Relaxed structures from a DFT study of Gd in place of Hf at the 180° domain wall on (100) in polar orthorhombic (Pca21) HfO2

They can include metastable forms and reference structures, such as a clean host or a free molecule. Learned potentials proposed many of the starting structures, and made any amorphous part.

The defect with the wall at one place (GdHf63O128, charge -1), relaxed in r2SCAN+rVV10:
192
Lattice="5.0433 5.0175 0 -5.0433 5.0175 0 0.0001 -0.3324 41.897" pbc="T T T"
O -1.282 3.88 0.118
O 3.761 3.88 0.118
O -3.842 6.074 0.493
O 1.201 6.074 0.493
Hf -0.199 2.421 1.143
Hf -0.199 7.439 1.143
Hf -2.682 4.745 1.474
Hf 2.362 4.745 1.474
O -1.02 5.834 2.093
O 4.023 5.834 2.093
O 1.083 3.393 2.495
O 1.083 8.411 2.495
O -1.441 3.415 2.721
O -1.442 8.433 2.721
O -3.463 5.78 3.192
O 1.58 5.78 3.192
Hf -0.195 4.786 3.761
Hf -0.195 9.804 3.761
Hf 2.34 2.423 4.093
Hf 2.34 7.44 4.093
O -0.897 1.45 4.644
O -0.898 6.467 4.644
O 1.085 3.807 5.124
O 1.085 8.825 5.124
O -1.44 3.811 5.319
O 3.603 3.811 5.319
O -3.408 6.472 5.833
O 1.635 6.472 5.833
Hf -0.178 2.459 6.38
Hf -0.178 7.476 6.38
Hf -2.692 4.788 6.713
Hf 2.351 4.788 6.713
O -0.87 5.774 7.228
O 4.173 5.775 7.228
O 1.094 3.427 7.752
O 1.094 8.444 7.752
O -1.426 3.429 7.926
O -1.426 8.446 7.926
O -3.382 5.784 8.452
O 1.662 5.784 8.452
Hf -0.169 4.804 8.994
Hf 4.875 4.804 8.994
Hf 2.357 2.466 9.332
Hf 2.357 7.483 9.332
O -0.851 1.495 9.832
O -0.851 6.513 9.831
O -3.94 3.848 10.366
O 1.103 3.848 10.366
O -1.421 3.843 10.534
O 3.622 3.844 10.533
O -3.374 6.514 11.065
O 1.67 6.514 11.065
Hf -0.157 2.489 11.611
Hf -0.157 7.506 11.61
Hf -2.675 4.819 11.948
Hf 2.367 4.819 11.949
O -0.845 0.784 12.44
O -0.843 5.799 12.438
O 1.111 3.451 12.979
O 1.111 8.468 12.979
O -1.408 3.46 13.149
O -1.409 8.477 13.145
O -3.363 5.812 13.671
O 1.68 5.811 13.672
Hf -0.15 4.831 14.229
Hf 4.894 4.829 14.226
Hf 2.374 2.494 14.562
Hf 2.375 7.511 14.565
O -0.84 6.538 15.049
O -0.836 1.518 15.057
O -3.92 3.879 15.585
O 1.121 3.876 15.585
O -1.402 3.861 15.772
O 3.643 3.868 15.761
O -3.372 6.535 16.273
O 1.675 6.534 16.27
Hf -0.137 2.513 16.85
Hf -0.136 7.534 16.846
Hf 2.38 4.849 17.175
Hf -2.66 4.856 17.185
O -0.865 0.832 17.687
O -0.841 5.835 17.659
O 1.131 3.487 18.19
O 1.131 8.505 18.192
O -1.381 3.512 18.412
O -1.391 8.498 18.387
O 1.653 5.867 18.849
O -3.399 5.878 18.855
Hf -0.123 4.872 19.466
Hf 4.907 4.861 19.472
Hf -2.633 2.511 19.803
Hf 2.366 2.518 19.793
O -0.81 1.552 20.333
O -0.982 6.454 20.305
O -3.86 3.922 20.771
O 1.099 3.862 20.817
O 3.614 3.97 20.985
O -1.382 3.877 21.119
O 1.686 6.422 21.355
O 1.585 1.494 21.482
Hf -0.088 2.529 22.141
Gd -0.067 7.493 22.174
Hf -2.662 4.895 22.405
Hf 2.41 4.871 22.389
O -1.347 1.261 23.092
O -1.405 6.174 23.27
O 1.26 3.534 23.447
O -3.706 3.602 23.568
O -1.198 3.662 23.717
O 3.757 3.742 23.776
O 1.229 6.021 24.006
O 1.13 1.051 24.057
Hf -2.364 2.299 24.716
Hf -2.416 7.308 24.727
Hf 0.088 4.679 25.006
Hf 0.118 9.658 25.049
O -1.593 5.706 25.728
O 3.475 5.718 25.697
O 1.362 3.32 26.078
O 1.383 8.295 26.116
O -1.139 3.308 26.326
O -1.147 8.317 26.348
O -4.153 5.679 26.799
O 0.88 5.688 26.775
Hf -2.381 4.668 27.344
Hf 2.651 4.682 27.324
Hf 0.127 2.325 27.654
Hf 0.128 7.341 27.668
O -1.665 6.344 28.27
O 3.37 6.354 28.252
O -3.662 3.696 28.743
O 1.383 3.693 28.722
O -1.132 3.702 28.932
O 3.906 3.709 28.936
O 0.838 1.35 29.445
O 0.849 6.358 29.443
Hf -2.389 7.359 29.95
Hf -2.386 2.34 29.953
Hf -4.91 4.674 30.286
Hf 0.133 4.674 30.285
O -1.679 5.672 30.849
O 3.363 5.672 30.848
O 1.395 3.325 31.357
O 1.396 8.338 31.362
O -1.127 3.315 31.541
O -1.128 8.332 31.542
O 0.837 0.655 32.066
O 0.835 5.672 32.065
Hf -2.379 4.697 32.568
Hf 2.664 4.698 32.568
Hf 0.145 2.358 32.904
Hf 0.145 7.376 32.905
O -1.68 6.392 33.456
O 3.364 6.393 33.455
O -3.641 3.732 33.974
O 1.403 3.731 33.972
O -1.118 3.735 34.153
O 3.925 3.735 34.154
O 0.849 1.386 34.674
O 0.851 6.403 34.673
Hf -2.373 2.373 35.187
Hf -2.374 7.39 35.187
Hf -4.888 4.703 35.52
Hf 0.155 4.703 35.519
O -1.656 5.709 36.072
O 3.387 5.709 36.072
O -3.626 3.352 36.583
O 1.417 3.352 36.582
O -1.108 3.354 36.78
O -1.108 8.372 36.78
O 0.876 0.695 37.259
O 0.875 5.713 37.259
Hf -2.362 4.739 37.807
Hf 2.681 4.739 37.807
Hf 0.172 2.376 38.139
Hf 0.172 7.394 38.139
O -1.602 1.381 38.713
O -1.602 6.398 38.713
O -3.624 3.746 39.182
O 1.419 3.746 39.181
O -1.106 3.769 39.409
O 3.937 3.769 39.409
O 0.997 1.328 39.812
O 0.997 6.346 39.812
Hf -2.384 2.416 40.426
Hf 2.659 2.416 40.426
Hf -4.866 4.741 40.757
Hf 0.177 4.741 40.757
O -1.224 1.087 41.412
O -1.224 6.105 41.412
O 1.26 3.282 41.785
O 1.26 8.3 41.785

The defect with the wall at one place (GdHf63O128, charge -1), relaxed in r2SCAN+rVV10:
192
Lattice="5.0433 5.0175 0 -5.0433 5.0175 0 0.0001 -0.3324 41.897" pbc="T T T"
O -1.276 3.875 0.117
O 3.767 3.875 0.117
O -3.836 6.061 0.507
O 1.207 6.061 0.507
Hf -0.214 2.391 1.143
Hf -0.214 7.409 1.143
Hf -2.693 4.705 1.482
Hf 2.35 4.705 1.482
O -1.024 5.79 2.092
O 4.019 5.79 2.092
O 1.075 3.336 2.499
O 1.075 8.353 2.499
O -1.456 3.362 2.719
O -1.456 8.38 2.719
O -3.475 5.713 3.201
O 1.568 5.713 3.201
Hf -0.205 4.715 3.763
Hf -0.205 9.732 3.764
Hf 2.328 2.354 4.096
Hf 2.328 7.371 4.096
O -0.915 1.37 4.644
O -0.915 6.388 4.644
O 1.065 3.72 5.129
O 1.065 8.738 5.129
O -1.455 3.724 5.319
O 3.588 3.724 5.319
O -3.42 6.38 5.833
O 1.623 6.38 5.833
Hf -0.2 2.351 6.382
Hf -0.2 7.369 6.382
Hf -2.716 4.686 6.714
Hf 2.327 4.686 6.714
O -0.887 5.659 7.227
O 4.156 5.66 7.227
O 1.074 3.306 7.753
O 1.074 8.324 7.753
O -1.453 3.307 7.924
O -1.453 8.324 7.923
O -3.409 5.656 8.453
O 1.634 5.656 8.453
Hf -0.192 4.663 8.994
Hf -0.192 9.681 8.994
Hf 2.332 2.332 9.332
Hf 2.332 7.35 9.332
O -0.88 1.35 9.828
O -0.881 6.368 9.827
O 1.072 3.695 10.369
O 1.072 8.713 10.368
O -1.447 3.691 10.531
O 3.596 3.692 10.531
O -3.397 6.355 11.063
O 1.646 6.355 11.063
Hf -0.191 2.314 11.608
Hf -0.191 7.331 11.608
Hf -2.71 4.65 11.947
Hf 2.333 4.65 11.947
O -0.87 5.617 12.433
O 4.171 5.619 12.435
O 1.077 3.264 12.979
O 1.078 8.281 12.978
O -1.448 3.271 13.141
O -1.448 8.288 13.136
O -3.398 5.616 13.672
O 1.645 5.614 13.674
Hf -0.186 4.623 14.225
Hf -0.185 9.639 14.223
Hf 2.338 2.296 14.559
Hf 2.34 7.311 14.563
O -0.869 1.312 15.044
O -0.873 6.333 15.035
O 1.078 3.659 15.591
O 1.079 8.677 15.588
O 3.601 3.655 15.749
O -1.441 3.644 15.755
O -3.395 6.316 16.274
O 1.656 6.316 16.279
Hf -0.182 2.272 16.838
Hf -0.183 7.291 16.836
Hf -2.702 4.62 17.178
Hf 2.337 4.614 17.177
O -0.85 5.564 17.626
O 4.16 5.587 17.662
O 1.088 3.227 18.197
O 1.088 8.246 18.193
O -1.435 3.242 18.379
O -1.441 8.236 18.352
O -3.406 5.599 18.871
O 1.639 5.586 18.896
Hf -0.175 4.577 19.452
Hf -0.176 9.591 19.452
Hf 2.335 2.264 19.787
Hf 2.376 7.274 19.794
O -0.953 6.22 20.223
O -0.784 1.306 20.262
O 1.059 3.617 20.843
O 1.13 8.667 20.779
O 3.561 3.685 20.937
O -1.434 3.592 21.064
O 1.822 6.242 21.479
O -3.378 6.289 21.535
Hf -0.175 2.212 22.088
Gd -0.162 7.183 22.139
Hf -2.742 4.581 22.412
Hf 2.369 4.567 22.407
O 4.163 5.515 22.947
O -1.053 5.435 23.086
O 1.083 3.239 23.451
O 1.146 8.324 23.562
O -1.402 3.047 23.719
O -1.475 8.274 23.787
O -3.588 5.71 24.109
O 1.416 5.688 24.054
Hf -0.189 4.492 24.694
Hf -0.145 9.591 24.733
Hf 2.286 7.235 25.046
Hf 2.33 2.225 25.054
O -1.332 5.853 25.735
O 3.674 5.851 25.706
O -3.802 3.686 26.127
O 1.247 3.675 26.094
O -1.261 3.393 26.33
O -1.249 8.422 26.367
O 1.284 1.207 26.722
O 1.29 6.231 26.718
Hf -2.34 4.868 27.329
Hf 2.698 4.868 27.332
Hf 0.142 2.551 27.667
Hf 0.142 7.567 27.677
O -1.51 1.444 28.311
O -1.516 6.461 28.324
O -3.615 3.888 28.727
O 1.426 3.886 28.713
O -1.093 3.87 28.941
O 3.947 3.869 28.957
O 0.924 1.508 29.426
O 0.933 6.518 29.426
Hf -2.335 2.489 29.952
Hf 2.706 2.487 29.955
Hf -4.864 4.853 30.287
Hf 0.177 4.853 30.286
O -1.624 5.833 30.877
O 3.418 5.835 30.875
O -3.608 3.469 31.35
O 1.433 3.473 31.346
O -1.084 3.462 31.544
O -1.085 8.48 31.549
O 0.891 0.799 32.062
O 0.887 5.816 32.062
Hf -2.342 4.818 32.574
Hf 2.7 4.82 32.573
Hf 0.178 2.487 32.904
Hf 0.178 7.505 32.905
O -1.634 1.489 33.464
O -1.634 6.505 33.465
O -3.606 3.839 33.973
O 1.437 3.838 33.971
O -1.088 3.842 34.157
O 3.954 3.843 34.159
O 0.881 1.485 34.673
O 0.883 6.502 34.673
Hf -2.34 2.462 35.191
Hf 2.703 2.462 35.191
Hf -4.857 4.799 35.522
Hf 0.187 4.799 35.521
O -1.631 5.79 36.078
O 3.412 5.79 36.078
O -3.603 3.428 36.584
O 1.441 3.428 36.583
O -1.079 3.43 36.78
O -1.079 8.448 36.781
O 0.905 0.765 37.261
O 0.905 5.782 37.261
Hf -2.341 4.796 37.81
Hf 2.702 4.796 37.81
Hf 0.191 2.435 38.141
Hf 0.191 7.452 38.141
O -1.58 1.436 38.708
O -1.58 6.453 38.708
O -3.601 3.786 39.186
O 1.443 3.786 39.186
O -1.089 3.814 39.409
O 3.955 3.814 39.409
O 1.012 1.358 39.815
O 1.012 6.376 39.815
Hf -2.364 2.444 40.424
Hf 2.68 2.444 40.424
Hf -4.843 4.758 40.762
Hf 0.2 4.758 40.762
O -1.22 1.088 41.401
O -1.22 6.106 41.401
O 1.262 3.274 41.789
O 1.262 8.291 41.789

The defect with the wall at one place (GdHf63O128, charge -1), relaxed in r2SCAN+rVV10:
192
Lattice="5.0433 5.0175 0 -5.0433 5.0175 0 0.0001 -0.3324 41.897" pbc="T T T"
O -1.283 3.88 0.12
O 3.76 3.88 0.12
O -3.843 6.076 0.493
O 1.2 6.076 0.493
Hf -0.2 2.423 1.146
Hf -0.2 7.441 1.146
Hf -2.684 4.748 1.476
Hf 2.36 4.748 1.476
O -1.025 5.839 2.093
O 4.019 5.839 2.092
O 1.078 3.401 2.496
O 1.078 8.418 2.496
O -1.446 3.421 2.723
O -1.446 8.438 2.723
O -3.469 5.788 3.192
O 1.574 5.788 3.192
Hf -0.203 4.796 3.763
Hf 4.84 4.797 3.763
Hf 2.33 2.433 4.095
Hf 2.33 7.45 4.095
O -0.907 1.461 4.644
O -0.907 6.479 4.644
O 1.074 3.819 5.126
O 1.074 8.837 5.126
O -1.452 3.824 5.319
O 3.591 3.824 5.319
O -3.421 6.486 5.833
O 1.622 6.486 5.833
Hf -0.193 2.473 6.382
Hf -0.193 7.491 6.381
Hf -2.708 4.802 6.715
Hf 2.335 4.801 6.715
O -0.887 5.79 7.227
O 4.156 5.79 7.227
O 1.076 3.444 7.754
O 1.076 8.462 7.754
O -1.444 3.445 7.926
O -1.444 8.462 7.925
O -3.399 5.802 8.452
O 1.644 5.802 8.452
Hf -0.19 4.824 8.995
Hf 4.853 4.824 8.994
Hf 2.335 2.486 9.333
Hf 2.335 7.504 9.333
O -0.872 1.517 9.83
O -0.872 6.535 9.829
O -3.964 3.871 10.368
O 1.079 3.871 10.368
O -1.446 3.867 10.531
O 3.597 3.867 10.53
O -3.398 6.539 11.065
O 1.646 6.539 11.065
Hf -0.184 2.514 11.61
Hf -0.184 7.531 11.609
Hf -2.703 4.842 11.949
Hf 2.34 4.842 11.948
O -0.871 0.807 12.435
O -0.869 5.822 12.433
O 1.079 3.478 12.982
O 1.08 8.495 12.981
O -1.439 3.484 13.142
O 3.603 3.484 13.138
O -3.387 5.837 13.672
O 1.656 5.835 13.675
Hf -0.185 4.861 14.225
Hf 4.86 4.859 14.223
Hf 2.34 2.527 14.561
Hf 2.342 7.542 14.565
O -0.86 1.557 15.045
O -0.864 6.579 15.037
O -3.958 3.911 15.589
O 1.084 3.912 15.592
O 3.601 3.908 15.748
O -1.441 3.897 15.752
O 1.649 1.559 16.278
O 1.657 6.577 16.285
Hf -0.175 2.55 16.839
Hf -0.177 7.568 16.839
Hf -2.695 4.888 17.178
Hf 2.344 4.882 17.181
O -0.846 5.841 17.622
O -0.877 0.849 17.659
O 1.087 3.518 18.205
O 1.088 8.536 18.2
O -1.43 3.529 18.373
O 3.608 3.507 18.35
O -3.387 5.896 18.873
O 1.657 5.881 18.903
Hf -0.176 4.893 19.449
Hf 4.871 4.892 19.449
Hf -2.666 2.566 19.796
Hf 2.337 2.569 19.792
O -0.93 6.557 20.207
O -0.765 1.635 20.257
O -3.9 3.991 20.784
O 1.07 3.956 20.852
O 3.56 4.031 20.923
O -1.43 3.93 21.032
O 1.832 6.598 21.508
O 1.69 1.621 21.564
Hf -0.171 2.583 22.078
Gd -0.171 7.571 22.125
Hf -2.716 4.906 22.421
Hf 2.37 4.906 22.408
O -0.833 0.861 22.932
O -0.973 5.772 23.016
O 1.071 3.579 23.475
O 1.131 8.67 23.579
O -1.429 3.456 23.683
O 3.558 3.652 23.772
O 1.554 5.979 24.116
O -3.445 5.99 24.169
Hf -0.206 4.919 24.691
Hf 4.876 4.982 24.726
Hf -2.747 2.596 25.043
Hf 2.325 2.607 25.054
O -0.97 1.591 25.649
O -0.942 6.613 25.629
O -3.975 3.971 26.134
O 1.078 3.962 26.102
O -1.45 3.993 26.322
O 3.605 3.981 26.371
O 1.498 6.556 26.74
O 1.486 1.544 26.751
Hf -0.174 2.634 27.325
Hf -0.168 7.639 27.334
Hf -2.734 4.954 27.666
Hf 2.321 4.955 27.665
O -1.327 6.32 28.349
O -1.319 1.306 28.353
O 1.233 3.499 28.711
O 1.236 8.512 28.721
O -1.266 3.772 28.941
O 3.778 3.767 28.961
O -3.742 5.953 29.332
O 1.302 5.958 29.331
Hf -2.346 2.309 29.947
Hf -2.35 7.324 29.95
Hf 0.135 4.631 30.277
Hf 0.133 9.645 30.282
O -1.514 5.734 30.932
O 3.529 5.736 30.934
O 1.418 3.29 31.321
O 1.419 8.306 31.326
O -1.101 3.31 31.553
O -1.103 8.327 31.562
O -4.115 5.675 32.028
O 0.925 5.674 32.026
Hf -2.344 4.688 32.568
Hf 2.698 4.689 32.569
Hf 0.169 2.319 32.897
Hf 0.17 7.336 32.898
O -1.627 6.355 33.489
O 3.416 6.357 33.488
O 1.422 3.702 33.95
O -3.62 3.703 33.952
O -1.096 3.71 34.159
O 3.947 3.71 34.162
O 0.889 1.354 34.66
O 0.891 6.37 34.66
Hf -2.352 2.359 35.191
Hf -2.353 7.376 35.191
Hf -4.873 4.688 35.516
Hf 0.17 4.688 35.516
O -1.628 5.7 36.083
O 3.415 5.7 36.083
O -3.615 3.343 36.575
O 1.429 3.343 36.574
O -1.097 3.344 36.784
O -1.097 8.361 36.785
O 0.895 0.69 37.254
O 0.894 5.707 37.254
Hf -2.35 4.731 37.81
Hf 2.693 4.731 37.81
Hf 0.182 2.363 38.138
Hf 0.182 7.381 38.139
O -1.591 1.371 38.718
O -1.591 6.388 38.718
O -3.62 3.737 39.178
O 1.424 3.737 39.177
O -1.1 3.761 39.411
O 3.943 3.761 39.411
O 1.006 1.319 39.811
O 1.006 6.337 39.811
Hf -2.381 2.413 40.428
Hf 2.663 2.413 40.429
Hf -4.865 4.738 40.757
Hf 0.178 4.738 40.757
O -1.22 1.086 41.413
O -1.22 6.104 41.413
O 1.261 3.282 41.784
O 1.26 8.299 41.784
